Relaxed structures: amorphous SiO2/HfO2 with an oxide layer of 75% Cs and 25% Sc

Each slab has the added oxide between SiO2 below and HfO2 above. Learned potentials melted, quenched and relaxed it. DFT then relaxed only its middle, for up to 12 steps.

A slab (Cs6Hf24O102Sc2Si24), relaxed in r2SCAN:
158
Lattice="10.5 0 0 0 10.5 0 0 0 30" pbc="T T F"
O 3.106 8.949 5.144
O 0.48 10.253 5.173
O 5.95 8.423 5.295
O 4.925 0.256 5.625
O 8.492 9.428 5.732
Si 4.584 9.181 5.822
O 8.967 1.576 5.873
Si 1.683 9.349 5.867
O 7.892 6.78 5.97
Si 9.61 0.079 6.052
Si 7.364 8.308 6.139
O 0.907 7.991 6.261
O 6.48 2.259 6.388
O 8.209 4.13 6.564
O 10.202 5.732 6.683
Si 5.309 1.259 6.829
Si 8.014 2.541 6.796
Si 8.597 5.654 6.914
O 3.987 2.076 7.197
O 2.145 10.183 7.179
Si 0.682 6.831 7.339
O 4.511 8.769 7.416
O 10.131 0.107 7.609
O 2.105 6.207 7.711
O 7.072 8.589 7.723
O 5.833 0.377 8.092
Si 1.116 0.447 8.172
O 1.533 2.036 8.157
O 8.243 2.182 8.367
Si 3.064 2.583 8.395
Si 5.747 9.278 8.361
O 3.358 4.165 8.463
O 8.265 6.064 8.464
O 0.012 7.313 8.744
Si 2.675 5.5 9.03
Si 9.325 6.615 9.602
O 1.447 10.37 9.614
Si 8.081 1.465 9.835
O 3.502 2.133 9.88
O 3.599 6.522 9.883
O 5.693 8.799 9.888
O 7.718 10.38 10.05
O 1.488 5.051 10.07
Cs 6.094 5.136 10.349
O 9.351 5.235 10.48
O 9.48 1.666 10.599
O 6.846 2.236 10.609
O 9.05 7.772 10.676
Si 6.643 9.541 10.993
Si 1.924 10.092 11.135
O 2.501 8.612 11.19
Si 3.406 7.277 11.382
O 1.294 2.295 11.485
Si 3.053 2.251 11.479
O 5.707 0.103 11.742
Si 1.716 4.921 11.693
O 3.009 0.588 11.817
Si 0.021 1.378 11.821
Si 6.027 1.665 11.916
O 2.925 3.892 11.948
O 0.537 10.339 11.961
Si 9.286 5.032 12.09
O 4.656 2.408 12.203
O 2.311 6.341 12.212
O 4.741 7.372 12.169
O 7.297 8.664 12.167
Si 8.727 7.878 12.3
O 8.364 3.8 12.544
O 0.322 4.796 12.548
O 8.465 6.283 12.704
O 7.021 1.739 13.213
O 9.73 1.685 13.213
O 9.659 8.454 13.405
Si 8.401 2.53 13.558
Cs 4.827 5.261 14.004
Cs 1.598 8.086 14.626
Cs 4.287 0.291 14.657
O 8.363 2.921 15.107
O 2.251 2.248 15.483
Cs 7.952 8.948 15.683
O 5.32 3.034 15.819
O 2.903 5.136 16.523
Hf 7.018 2.57 16.562
Sc 3.471 3.231 16.632
Cs 9.844 5.182 16.655
O 6.378 0.643 16.799
Sc 1.012 1.461 16.753
O 9.648 0.615 16.911
O 2.277 10.425 17.043
O 7.196 4.202 17.725
O 1.607 3.264 18.005
O 7.554 6.867 18.346
O 1.095 6.592 18.386
O 4.271 1.636 18.462
O 7.773 1.808 18.544
O 4.467 4.172 18.456
Hf 2.669 5.361 18.464
O 4.335 6.701 18.515
Hf 6.045 0.472 18.737
Hf 9.362 0.311 18.821
Hf 6.074 5.501 18.783
Hf 2.787 0.18 18.896
O 0.818 1.012 18.919
O 4.651 9.572 19.077
O 9.882 8.923 19.311
O 7.531 9.719 19.284
O 9.714 3.904 19.72
Hf 0.924 2.836 19.948
Hf 8.023 7.867 19.945
O 2.333 9.04 19.925
Hf 0.805 7.652 20
Hf 4.329 2.952 20.097
Hf 7.986 3.063 20.12
Hf 4.162 7.911 20.093
O 2.556 4.063 20.204
O 6.249 4.202 20.314
O 2.718 1.522 20.548
O 6.018 1.57 20.51
O 6.087 6.997 20.491
O 9.439 1.484 20.56
O 2.626 6.643 20.563
O 9.57 6.726 20.602
O 0.842 2.699 22.191
O 4.343 2.698 22.194
O 7.843 2.699 22.194
O 4.343 7.946 22.197
O 0.844 7.95 22.2
O 7.847 7.95 22.197
O 0.846 0.171 22.392
O 4.347 0.169 22.389
O 7.845 0.171 22.391
O 0.847 5.423 22.389
O 4.346 5.42 22.391
O 7.846 5.423 22.394
Hf 2.597 1.284 22.674
Hf 6.097 1.286 22.677
Hf 9.595 1.286 22.675
Hf 2.596 6.537 22.679
Hf 6.096 6.535 22.679
Hf 9.596 6.538 22.681
Hf 0.846 3.948 23.776
Hf 4.345 3.947 23.78
Hf 7.846 3.948 23.78
Hf 0.845 9.2 23.784
Hf 4.345 9.199 23.781
Hf 7.845 9.199 23.781
O 2.595 2.652 24.145
O 9.595 2.653 24.147
O 6.096 2.652 24.151
O 2.595 5.094 24.204
O 6.094 5.093 24.206
O 9.598 5.093 24.204
O 2.597 7.903 24.153
O 6.096 7.903 24.15
O 9.595 7.904 24.155
O 2.597 10.345 24.205
O 6.094 10.344 24.205
O 9.595 10.347 24.204

A slab (Cs6Hf24O102Sc2Si24), relaxed in r2SCAN:
158
Lattice="10.5 0 0 0 10.5 0 0 0 30" pbc="T T F"
O 5.563 3.87 5.203
O 8.309 4.967 5.217
O 2.836 3.386 5.437
O 0.028 6.51 5.476
O 0.514 9.245 5.592
O 0.252 3.848 5.7
O 1.137 1.319 5.894
Si 7.028 4.199 5.904
Si 9.777 5.136 5.939
O 6.629 0.207 6.097
O 9.182 0.542 6.116
O 7.637 2.713 6.113
Si 4.324 3.213 6.079
O 4.456 1.588 6.207
Si 1.472 2.885 6.173
Si 0.607 7.782 6.306
O 4.326 9.26 6.256
Si 0.201 0.11 6.427
Si 5.103 0.162 6.649
Si 7.81 1.194 6.612
O 2.194 7.564 6.624
O 6.644 5.121 7.199
Si 3.623 8.075 7.195
O 4.559 6.758 7.409
O 4.365 4.037 7.501
O 9.522 5.233 7.526
O 10.154 7.907 7.63
O 1.792 2.909 7.765
Si 5.218 5.362 7.968
O 0.399 10.289 8.049
O 7.838 1.337 8.214
O 5.194 0.178 8.256
O 3.38 8.829 8.621
Si 10.381 8.952 8.862
Si 10.121 5.387 8.976
O 0.977 6.293 9.14
Si 0.964 2.731 9.227
Si 4.538 9.708 9.393
O 10.22 1.674 9.49
Si 8.503 1.791 9.648
O 0.152 4.056 9.62
O 5.057 5.594 9.576
O 8.914 6.022 9.82
O 9.11 8.703 9.829
O 1.146 8.733 9.888
O 5.702 8.668 9.969
O 2.155 2.653 10.318
O 8.036 3.114 10.303
Si 1.346 7.21 10.414
O 3.892 0.006 10.633
O 8.053 0.494 10.629
Si 9.064 7.333 10.719
Si 4.217 5.94 10.931
O 2.832 6.84 10.884
Si 6.261 8.089 11.38
O 0.039 7.133 11.48
O 3.815 4.524 11.589
O 7.706 7.332 11.557
Si 2.635 3.325 11.755
Si 7.141 0.418 11.944
O 5.211 6.903 11.856
O 5.763 1.248 11.965
Si 4.225 0.644 12.136
Cs 0.666 0.266 12.324
O 6.604 9.387 12.304
O 3.443 2.06 12.397
Cs 9.259 4.215 12.598
O 1.502 3.796 12.723
O 8.086 0.983 13.134
O 3.872 10.171 13.314
Cs 5.717 3.497 13.995
Si 8.169 0.873 14.759
O 8.797 9.888 15.024
Cs 5.593 8.626 15.092
O 9.311 1.942 15.204
O 6.699 1.007 15.393
Cs 2.293 4.971 15.476
O 9.544 4.807 15.811
Cs 2.507 0.768 16.105
O 8.443 7.849 16.455
Si 9.109 9.361 16.538
Hf 9.574 3.09 16.804
O 4.707 2.88 16.947
O 0.172 9.432 16.867
Hf 9.588 6.316 17.095
O 0.992 2.995 17.217
O 0.898 6.841 17.217
Sc 6.141 1.569 17.271
O 7.618 2.882 17.349
O 8.326 10.116 17.741
O 2.824 9.019 18.197
O 9.277 4.97 18.616
Hf 0.919 8.504 18.572
O 5.838 10.313 18.614
O 2.644 4.83 18.744
O 6.056 7.689 18.725
Hf 4.339 3.649 18.803
O 9.441 7.573 18.821
O 9.64 2.395 18.872
O 6.166 4.824 18.918
Hf 7.737 8.639 19.124
O 3.004 2.252 19.207
Hf 4.448 8.855 19.239
O 5.861 2.321 19.309
Hf 1.245 3.121 19.285
Hf 7.698 3.466 19.359
O 0.139 9.82 19.845
O 1.037 7.158 20.168
O 4.111 7.202 20.323
Hf 9.692 0.951 20.39
Sc 6.012 6.133 20.409
Hf 9.56 6.108 20.407
Hf 6.17 0.728 20.484
Hf 2.593 5.883 20.465
O 7.826 7.193 20.608
O 7.857 1.929 20.695
O 7.746 9.897 20.696
O 0.782 1.903 20.782
O 0.816 4.641 20.776
O 4.307 4.597 20.838
O 8.035 4.687 20.914
O 4.559 9.95 20.87
O 2.602 0.548 22.517
O 6.107 0.546 22.516
O 9.605 0.55 22.517
O 2.611 5.798 22.53
O 6.11 5.798 22.53
O 9.613 5.803 22.536
O 2.606 3.272 22.721
O 6.109 3.271 22.718
O 9.609 3.275 22.725
O 2.611 8.519 22.713
O 6.109 8.517 22.714
O 9.61 8.521 22.722
Hf 0.859 4.389 23.017
Hf 4.359 4.386 23.01
Hf 7.859 4.389 23.015
Hf 0.861 9.637 22.998
Hf 4.36 9.635 22.996
Hf 7.858 9.634 23
Hf 2.606 1.796 24.105
Hf 6.107 1.796 24.103
Hf 9.606 1.797 24.106
Hf 2.612 7.052 24.112
Hf 6.11 7.05 24.113
Hf 9.612 7.053 24.118
O 0.854 0.502 24.473
O 4.357 0.503 24.468
O 7.855 0.502 24.473
O 0.857 2.943 24.539
O 4.357 2.944 24.534
O 7.855 2.944 24.537
O 0.867 5.756 24.493
O 4.362 5.755 24.485
O 7.86 5.755 24.49
O 0.864 8.2 24.532
O 4.36 8.2 24.532
O 7.858 8.198 24.534

A slab (Cs6Hf24O102Sc2Si24), relaxed in r2SCAN:
158
Lattice="10.5 0 0 0 10.5 0 0 0 30" pbc="T T F"
O 8.124 0.929 5.311
O 9.106 3.44 5.512
O 7.974 6.078 5.455
O 7.489 8.835 5.529
O 5.513 0.102 5.625
O 0.269 1.223 5.583
Si 9.298 1.867 5.95
Si 7.098 10.354 5.973
O 2.879 0.58 6.124
O 4.642 2.486 6.216
Si 8.251 4.642 6.234
O 5.643 7.14 6.249
Si 7.268 7.373 6.209
O 6.774 4.021 6.434
O 1.047 9.253 6.388
Si 1.318 0.357 6.504
Si 4.408 0.924 6.508
O 4.247 4.987 6.471
O 2.831 7.26 6.568
Si 5.257 3.793 6.903
Si 4.265 6.544 6.891
Si 1.547 7.996 7.294
O 7.22 0.104 7.585
O 9.171 1.807 7.57
O 9.016 5.047 7.623
O 0.276 7.023 7.577
O 8.074 7.434 7.642
O 1.049 0.831 8.041
O 4.71 0.629 8.098
Si 9.333 6.546 8.197
O 5.75 8.758 8.402
O 5.366 3.629 8.515
O 4.401 6.579 8.513
Si 6.03 10.327 8.639
Si 10.263 1.562 8.722
O 2.059 8.61 8.702
O 2.837 3.448 9.075
O 0.297 2.992 9.259
Si 3.169 7.521 9.391
Si 4.3 3.648 9.71
O 9.396 6.472 9.792
O 9.635 0.609 9.853
Si 5.761 8.013 9.927
O 6.405 0.508 10.023
Cs 7.998 3.221 10.082
Si 1.589 3.23 10.22
O 6.434 6.55 10.16
O 2.138 6.605 10.161
O 4.194 8.257 10.377
O 4.315 4.966 10.691
O 4.857 2.708 10.98
O 9.594 8.767 11.019
O 6.565 8.806 11.079
O 1.447 4.484 11.222
O 1.741 2.021 11.273
Si 9.491 7.187 11.256
Si 9.529 10.369 11.311
Si 1.712 6.005 11.6
Si 6.547 10.398 11.581
Si 6.691 6.222 11.757
Si 5.052 4.066 11.882
O 8.107 0.181 11.992
O 6.606 4.587 11.976
O 0.312 6.699 12.04
O 8.195 6.707 12.128
O 9.725 2.702 12.163
O 0.232 0.262 12.309
Si 0.547 1.932 12.522
O 5.513 0.392 12.617
O 2.798 6.339 12.741
O 5.449 6.706 12.67
Cs 3.05 9.763 12.877
O 4.398 4.356 13.316
Si 4.192 6.006 13.542
O 1.119 2.143 14.001
Cs 7.615 2.329 14.757
O 4.327 6.522 14.966
Cs 10.393 9.987 15.3
Cs 7.689 7.026 15.448
Cs 3.895 1.763 15.475
Sc 0.743 3.473 15.67
O 9.432 4.218 16.032
O 2.176 4.613 16.025
Sc 4.043 8.299 16.063
O 5.639 9.332 16.073
O 2.457 9.46 16.079
O 1.081 2.707 17.466
O 7.337 3.152 17.814
O 7.642 0.381 17.942
O 4.152 3.15 17.866
O 7.417 5.669 17.889
O 0.359 8.288 17.883
O 7.692 8.384 17.913
O 0.44 0.247 18.008
O 4.043 0.378 18.009
Hf 9.094 4.437 18.043
O 4.142 5.687 17.96
O 4.005 8.367 17.956
Hf 2.379 4.381 18.073
O 0.466 5.375 18.105
Hf 2.214 9.591 18.199
Hf 5.878 9.642 18.169
Hf 5.749 4.346 18.426
Hf 9.292 9.534 18.542
Hf 0.641 1.785 19.348
O 9.394 2.893 19.302
Hf 7.542 1.784 19.419
Hf 0.513 6.911 19.445
Hf 4.033 1.77 19.459
Hf 4.004 7.014 19.489
Hf 7.529 7.026 19.489
O 2.288 2.955 19.628
O 2.223 8.145 19.625
O 5.808 8.172 19.614
O 5.789 2.937 19.826
O 2.32 5.648 19.842
O 2.274 0.399 19.875
O 5.849 0.428 19.855
O 9.171 5.63 19.851
O 9.284 8.143 19.933
O 9.258 0.455 19.977
O 5.802 5.661 19.962
O 0.531 1.555 21.578
O 4.031 1.562 21.575
O 7.531 1.562 21.577
O 0.535 6.805 21.582
O 4.032 6.814 21.58
O 7.531 6.815 21.582
O 0.533 4.279 21.773
O 4.032 4.287 21.776
O 7.535 4.289 21.77
O 0.532 9.529 21.763
O 4.033 9.536 21.777
O 7.531 9.536 21.776
Hf 2.281 0.149 22.056
Hf 5.781 0.153 22.062
Hf 9.283 0.152 22.058
Hf 2.282 5.401 22.065
Hf 5.783 5.405 22.061
Hf 9.286 5.403 22.064
Hf 0.531 2.812 23.163
Hf 4.031 2.814 23.161
Hf 7.532 2.818 23.159
Hf 0.532 8.067 23.162
Hf 4.031 8.065 23.166
Hf 7.532 8.068 23.167
O 2.281 1.52 23.529
O 5.779 1.524 23.532
O 9.281 1.522 23.53
O 2.285 6.772 23.536
O 5.78 6.774 23.535
O 9.282 6.774 23.535
O 2.28 3.961 23.593
O 5.784 3.965 23.585
O 9.282 3.964 23.59
O 2.277 9.214 23.588
O 5.782 9.216 23.594
O 9.286 9.216 23.586

A slab (Cs6Hf24O102Sc2Si24), relaxed in r2SCAN:
158
Lattice="10.5 0 0 0 10.5 0 0 0 30" pbc="T T F"
O 4.651 5.591 5.226
O 7.371 4.934 5.254
O 6.246 7.569 5.441
O 1.428 1.684 5.502
O 9.384 2.866 5.496
O 2.756 3.813 5.463
Si 6.162 5.963 5.744
O 9.777 0.232 5.766
O 4.251 1.66 5.928
Si 3.29 5.213 6.045
Si 10.389 1.69 6.07
O 6.855 2.518 6.106
Si 8.045 3.649 6.083
O 2.093 6.323 6.057
O 6.211 10.37 6.067
Si 2.782 2.344 6.15
O 8.3 8.687 6.214
O 0.492 8.458 6.404
Si 6.706 8.83 6.387
Si 5.757 1.38 6.542
Si 9.676 9.382 6.65
Si 1.117 7.121 7.096
O 6.214 5.723 7.349
O 8.59 4.231 7.523
O 3.717 4.89 7.575
O 10.267 6.33 7.582
O 10.495 1.789 7.702
O 2.528 2.356 7.769
O 6.161 8.542 7.884
O 5.701 1.542 8.154
O 9.468 9.701 8.22
Si 9.78 4.975 8.348
O 0.676 4.146 8.386
Si 5.046 5.304 8.381
O 2.06 7.514 8.367
Si 1.121 2.605 8.543
O 4.628 6.668 9.14
O 5.635 4.1 9.228
Si 5.285 8.16 9.188
O 4.173 9.36 9.335
Si 5.62 2.51 9.431
O 1.506 10.145 9.455
Si 10.397 9.69 9.554
O 9.345 5.158 9.897
Si 1.461 7.379 9.92
O 0.018 8.134 9.982
O 1.259 2.215 10.096
O 4.233 2.214 10.204
Si 2.875 9.664 10.258
O 6.849 2.233 10.445
O 6.18 7.968 10.499
O 1.236 5.95 10.598
O 9.626 0.076 10.668
O 2.468 8.22 10.895
Si 10.279 5.379 11.251
O 6.584 10.293 11.295
O 3.247 0.189 11.466
Si 6.764 1.293 11.747
Si 3.895 1.661 11.666
Si 1.187 2.605 11.661
O 0.367 3.943 11.847
Si 6.371 8.781 11.87
Si 9.58 0.561 12.209
O 2.719 2.608 12.303
O 0.394 1.46 12.5
O 8.211 1.453 12.494
O 5.317 1.686 12.534
O 9.675 6.142 12.46
O 7.776 8.24 12.488
O 5.194 8.702 12.921
O 9.701 9.833 13.258
Cs 1.802 6.857 13.754
Si 8.447 8.91 13.804
Cs 6.86 5.734 14.037
O 7.354 9.932 14.426
Sc 5.227 9.473 14.822
O 8.794 7.958 15.038
Cs 1.176 0.071 15.438
O 3.477 9.178 15.524
Cs 7.833 2.217 15.866
O 5.888 7.928 15.923
Cs 3.85 3.224 16.285
Hf 7.66 9.099 16.491
O 2.895 6.155 16.702
O 6.159 10.468 16.68
O 9.259 10.295 16.787
O 6.281 4.525 16.94
Sc 4.038 7.805 16.857
Cs 9.515 5.35 16.966
O 7.642 9.115 18.479
O 4.091 9.31 18.465
O 0.78 1.371 18.6
O 7.669 6.473 18.605
O 4.526 6.79 18.6
O 0.956 9.443 18.629
O 7.782 1.26 18.674
O 4.326 1.363 18.651
Hf 6.027 5.33 18.675
Hf 2.564 5.681 18.662
O 0.904 6.756 18.656
Hf 9.628 0.037 18.791
Hf 6.019 0.065 18.842
O 1.546 4.001 18.838
O 4.109 4.27 19.061
Hf 2.551 0.075 19.173
O 9.41 3.676 19.613
Hf 0.643 2.772 20.041
O 6.367 3.793 19.972
Hf 7.852 7.733 20.148
Hf 7.929 2.567 20.202
Hf 4.495 2.691 20.173
Hf 0.731 7.953 20.171
Hf 4.371 8.015 20.244
O 9.488 9.119 20.189
O 6.01 9.194 20.316
O 6.044 1.342 20.62
O 9.612 1.306 20.645
O 2.599 1.652 20.584
O 2.666 6.618 20.584
O 2.616 9.25 20.6
O 6.044 6.636 20.689
O 9.577 6.702 20.722
O 0.84 2.565 22.308
O 4.335 2.563 22.302
O 7.844 2.566 22.3
O 0.841 7.813 22.305
O 4.338 7.814 22.305
O 7.841 7.817 22.302
O 0.841 0.04 22.496
O 4.337 0.042 22.5
O 7.84 0.046 22.496
O 0.839 5.291 22.498
O 4.336 5.292 22.494
O 7.837 5.294 22.495
Hf 2.588 1.161 22.794
Hf 6.088 1.159 22.787
Hf 9.591 1.162 22.789
Hf 2.587 6.412 22.79
Hf 6.087 6.411 22.788
Hf 9.588 6.411 22.788
Hf 0.838 3.827 23.89
Hf 4.336 3.826 23.883
Hf 7.838 3.825 23.883
Hf 0.838 9.076 23.888
Hf 4.338 9.075 23.889
Hf 7.839 9.078 23.884
O 2.589 2.537 24.262
O 6.089 2.536 24.253
O 9.588 2.537 24.26
O 2.588 4.979 24.316
O 6.085 4.976 24.309
O 9.586 4.977 24.314
O 2.588 7.786 24.26
O 6.09 7.787 24.256
O 9.589 7.788 24.256
O 2.587 10.227 24.32
O 6.089 10.227 24.313
O 9.589 10.229 24.314

A slab (Cs6Hf24O102Sc2Si24), relaxed in r2SCAN:
158
Lattice="10.5 0 0 0 10.5 0 0 0 30" pbc="T T F"
O 0.847 8.879 5.191
O 0.932 1.259 5.406
O 0.265 6.257 5.517
O 2.784 7.264 5.533
Si 1.23 7.497 5.961
Si 0.783 10.255 6.042
O 1.045 3.868 6.111
O 5.348 8.243 6.143
O 8.918 4.305 6.18
O 4.71 5.647 6.271
Si 10.377 4.962 6.424
Si 4.135 7.156 6.39
Si 1.398 2.364 6.535
O 9.794 10.191 6.638
O 8.168 1.87 6.761
O 2.973 2.084 6.837
O 4.761 0.127 6.927
O 6.418 3.913 6.958
Si 7.937 3.423 7.135
O 7.31 9.97 7.143
O 2.071 10.156 7.06
Si 5.804 9.42 7.211
Si 8.584 0.428 7.385
Si 3.33 0.616 7.466
Si 5.347 4.935 7.586
O 1.03 7.616 7.59
O 0.608 2.029 7.916
O 3.703 7.353 7.949
O 10.328 5.417 7.987
O 4.253 4.157 8.495
O 5.888 6.121 8.608
O 8.192 3.64 8.708
O 5.713 8.797 8.715
Si 0.256 6.779 8.755
O 9.165 0.664 8.907
Si 4.938 7.411 9.005
O 3.46 0.611 9.074
Si 10.494 1.526 9.313
O 9.507 7.573 9.419
O 1.452 6.529 9.823
O 1.04 0.709 10.184
Si 8.469 3.112 10.219
Si 4.415 4.007 10.224
O 2.195 9.004 10.16
Si 2.514 0.085 10.276
O 10.056 2.761 10.253
O 4.156 7.283 10.414
Si 2.546 7.505 10.5
O 4.569 2.479 10.697
O 7.731 1.765 10.766
O 5.686 4.832 10.793
Si 8.726 7.886 10.838
O 3.068 4.647 10.981
O 7.468 6.881 11.013
O 8.183 9.425 10.952
O 8.22 4.365 11.176
O 5.831 0.207 11.414
Si 7.442 0.316 11.508
O 3.245 0.414 11.647
Si 7 5.387 11.62
Si 4.641 1.288 11.876
O 9.92 7.535 11.941
O 2.27 7.135 12.1
Si 2.575 5.27 12.398
O 0.913 5.299 12.627
Si 0.658 6.934 12.774
O 7.928 0.483 13.033
O 6.872 5.42 13.174
O 4.713 1.742 13.36
O 3.416 5.161 13.68
Cs 9.29 3.515 13.779
O 0.745 7.508 14.235
Cs 5.563 7.637 14.269
O 10.191 10.254 14.298
Si 8.613 0.065 14.458
Cs 5.457 3.657 15.121
O 8.108 9.109 15.061
Cs 2.076 1.027 15.531
O 8.279 1.23 15.514
Hf 9.991 8.493 15.547
Cs 1.876 5.237 16.235
O 8.083 4.003 16.337
O 9.583 6.742 16.37
O 0.284 9.545 16.984
Sc 8.71 2.269 17.141
O 6.509 6.74 17.206
O 0.172 2.871 17.265
Hf 8.15 5.673 17.29
Cs 5.923 9.906 17.468
O 7.182 1.904 18.529
O 4.348 1.647 18.759
O 6.905 4.676 18.842
O 4.245 7.877 18.751
O 9.546 1.177 18.863
O 4.292 4.66 18.866
O 9.382 5.222 18.874
Sc 5.516 6.368 18.977
O 9.419 8.163 18.987
Hf 0.176 9.893 18.962
O 1.397 4.81 19.052
Hf 0.534 2.815 19.236
O 1.584 0.886 19.267
Hf 5.666 3.086 19.3
O 1.505 8.434 19.384
Hf 0.397 6.59 19.533
O 7.162 10.043 20.246
O 7.133 6.715 20.324
Hf 3.26 1.313 20.377
Hf 8.16 1.297 20.378
Hf 3.263 8.102 20.416
Hf 2.996 4.758 20.462
Hf 8.169 4.833 20.487
O 2.001 2.962 20.637
Hf 8.201 8.397 20.565
O 9.632 3.095 20.729
O 7.076 3.026 20.825
O 1.912 6.477 20.837
O 4.432 6.419 20.938
O 3.985 9.977 20.887
O 9.71 10.007 20.908
O 4.456 3.021 20.97
O 9.628 6.481 21.038
O 3.233 1.264 22.595
O 8.48 1.262 22.592
O 3.228 4.756 22.597
O 8.477 4.756 22.599
O 3.231 8.255 22.599
O 8.48 8.253 22.597
O 0.506 1.258 22.792
O 5.757 1.257 22.787
O 0.503 4.757 22.8
O 5.755 4.756 22.794
O 0.506 8.255 22.795
O 5.756 8.256 22.792
Hf 4.64 3.006 23.08
Hf 9.89 3.007 23.084
Hf 4.641 6.504 23.081
Hf 9.891 6.506 23.087
Hf 4.644 10.007 23.081
Hf 9.894 10.007 23.079
Hf 1.978 1.258 24.179
Hf 7.228 1.258 24.176
Hf 1.977 4.755 24.184
Hf 7.226 4.755 24.182
Hf 1.977 8.255 24.182
Hf 7.226 8.255 24.18
O 8.52 10.009 24.546
O 0.828 3.005 24.611
O 3.269 3.006 24.554
O 6.078 3.005 24.605
O 8.519 3.006 24.556
O 0.828 6.509 24.615
O 3.268 6.506 24.552
O 6.078 6.507 24.608
O 8.518 6.506 24.557
O 0.831 10.008 24.605
O 3.271 10.009 24.551
O 6.08 10.009 24.605
